Relaxed structures: Fm-3m HfN(100) on R-3m CuAlO2(01-12)

8 cells of HfN(100) on 5 of CuAlO2(01-12), with [011] along [20-2-1]; the film is strained by +3.0% and −0.7% in the plane and −0.1% along its normal. The learned potential PET-MAD placed the film on the substrate, for up to three pairs of terminations. DFT then relaxed up to 6 Å on each side of the interface, with the rest of the substrate held and the rest of the film rigid, and the same atoms of each slab alone.

The strained slab of Fm-3m HfN(100) alone (48 Hf and 48 N atoms), relaxed in r2SCAN+rVV10:
96
Lattice="2.8343 5.8806 0 -11.3372 5.8806 0 0 0 25.6" pbc="T T F"
N -1.38 2.598 7.122
N -4.214 4.068 7.122
N -7.048 5.538 7.122
N 0.037 5.538 7.122
N -9.883 7.008 7.122
N -2.797 7.008 7.122
N -5.631 8.479 7.122
N -8.466 9.949 7.122
Hf -0.671 0.393 7.3
Hf -3.506 1.863 7.3
Hf -6.34 3.333 7.3
Hf 0.746 3.333 7.3
Hf -9.174 4.803 7.3
Hf -2.088 4.803 7.3
Hf -4.923 6.274 7.3
Hf -7.757 7.744 7.3
N -0.671 0.393 9.394
N -3.506 1.863 9.394
N -6.34 3.334 9.394
N 0.746 3.333 9.394
N -9.174 4.803 9.394
N -2.088 4.804 9.394
N -4.923 6.273 9.394
N -7.757 7.744 9.394
Hf -1.38 2.598 9.472
Hf -4.214 4.068 9.472
Hf -7.048 5.539 9.472
Hf 0.038 5.539 9.472
Hf -9.883 7.009 9.472
Hf -2.797 7.009 9.472
Hf -5.631 8.479 9.472
Hf -8.465 9.949 9.472
Hf -0.671 0.394 11.637
Hf -3.505 1.863 11.637
Hf -6.339 3.334 11.637
Hf 0.747 3.333 11.637
Hf -9.174 4.804 11.637
Hf -2.088 4.804 11.637
Hf -4.922 6.274 11.637
Hf -7.756 7.745 11.637
N -1.38 2.599 11.728
N -4.213 4.069 11.728
N -7.048 5.539 11.728
N 0.038 5.538 11.728
N -9.882 7.009 11.728
N -2.797 7.01 11.728
N -5.63 8.479 11.728
N -8.466 9.95 11.728
N -0.67 0.394 13.919
N -3.505 1.864 13.919
Hf -1.379 2.599 13.919
N -6.339 3.334 13.919
N 0.747 3.334 13.919
Hf -4.213 4.069 13.919
N -9.174 4.804 13.919
N -2.088 4.804 13.919
Hf -7.048 5.539 13.919
Hf 0.038 5.539 13.919
N -4.922 6.274 13.919
Hf -9.882 7.009 13.919
Hf -2.796 7.009 13.919
N -7.756 7.744 13.919
Hf -5.631 8.479 13.919
Hf -8.465 9.95 13.919
Hf -0.67 0.393 16.163
Hf -3.505 1.863 16.163
N -1.377 2.598 16.188
Hf -6.339 3.334 16.163
Hf 0.747 3.334 16.163
N -4.212 4.068 16.188
Hf -9.173 4.804 16.163
Hf -2.087 4.804 16.163
N -7.046 5.538 16.188
N 0.04 5.538 16.188
Hf -4.922 6.274 16.163
N -9.881 7.008 16.188
N -2.795 7.008 16.188
Hf -7.756 7.744 16.163
N -5.629 8.478 16.188
N -8.463 9.948 16.188
Hf -1.377 2.598 18.315
Hf -4.211 4.068 18.315
Hf -7.045 5.538 18.315
Hf 0.04 5.538 18.315
Hf -9.88 7.008 18.315
Hf -2.794 7.008 18.315
Hf -5.628 8.479 18.315
Hf -8.462 9.949 18.315
N -0.668 0.392 18.505
N -3.502 1.863 18.505
N -6.337 3.333 18.505
N 0.749 3.333 18.505
N -9.171 4.803 18.505
N -2.085 4.803 18.505
N -4.92 6.273 18.505
N -7.754 7.743 18.505
